Relaxed structures: Ca3VCAs2

One point defect at a time was put into Ca3VCAs2: As-on-C antisite; V vacancy; As vacancy. The perfect cell has 28 atoms. Its lattice was held, and the atoms relaxed.

A neutral As-on-C antisite in Ca3VCAs2 (P-6m2), 28-atom cell, spin-polarized, relaxed in PBE:
{"group": "P-6m2", "cell": {"a": 7.515, "c": 12.882}, "sites": [["As", "1a", 0, 0, 0], ["As", "2i", "2/3", "1/3", 0.3431], ["As", "6n", 0.1719, 0.3438, 0.3479], ["C", "3j", 0.5075, 0.015, 0], ["Ca", "1d", "1/3", "2/3", 0.5], ["Ca", "2g", 0, 0, 0.2195], ["Ca", "3k", 0.3333, 0.1667, 0.5], ["Ca", "6n", 0.0034, 0.5017, 0.1995], ["V", "1e", "2/3", "1/3", 0], ["V", "3j", 0.2056, 0.4111, 0]]}

A neutral V vacancy in Ca3VCAs2 (P-6m2), 28-atom cell, spin-polarized, relaxed in PBE:
{"group": "P-6m2", "cell": {"a": 7.515, "c": 12.882}, "sites": [["As", "2g", 0, 0, 0.3407], ["As", "6n", 0.502, 0.0039, 0.3424], ["C", "1c", "1/3", "2/3", 0], ["C", "3j", 0.389, 0.1945, 0], ["Ca", "1f", "2/3", "1/3", 0.5], ["Ca", "2h", "1/3", "2/3", 0.1987], ["Ca", "3k", 0.1666, 0.3333, 0.5], ["Ca", "6n", 0.3324, 0.1662, 0.1935], ["V", "3j", 0.5096, 0.0192, 0]]}

A neutral As vacancy in Ca3VCAs2 (P-6m2), 28-atom cell, spin-polarized, relaxed in PBE:
{"group": "P3m1", "cell": {"a": 7.515, "c": 12.882}, "sites": [["As", "1a", 0, 0, 0.3574], ["As", "3d", 0.5002, 0.0003, 0.3425], ["As", "3d", 0.5017, 0.0033, 0.6552], ["C", "1b", "1/3", "2/3", 0.9996], ["C", "3d", 0.3308, 0.1654, 0.0002], ["Ca", "1b", "1/3", "2/3", 0.1998], ["Ca", "1b", "1/3", "2/3", 0.7987], ["Ca", "1c", "2/3", "1/3", 0.4976], ["Ca", "3d", 0.1734, 0.3468, 0.4969], ["Ca", "3d", 0.3269, 0.1634, 0.2027], ["Ca", "3d", 0.3317, 0.1659, 0.8014], ["V", "1a", 0, 0, 0.9935], ["V", "3d", 0.0002, 0.5001, 0.0003]]}
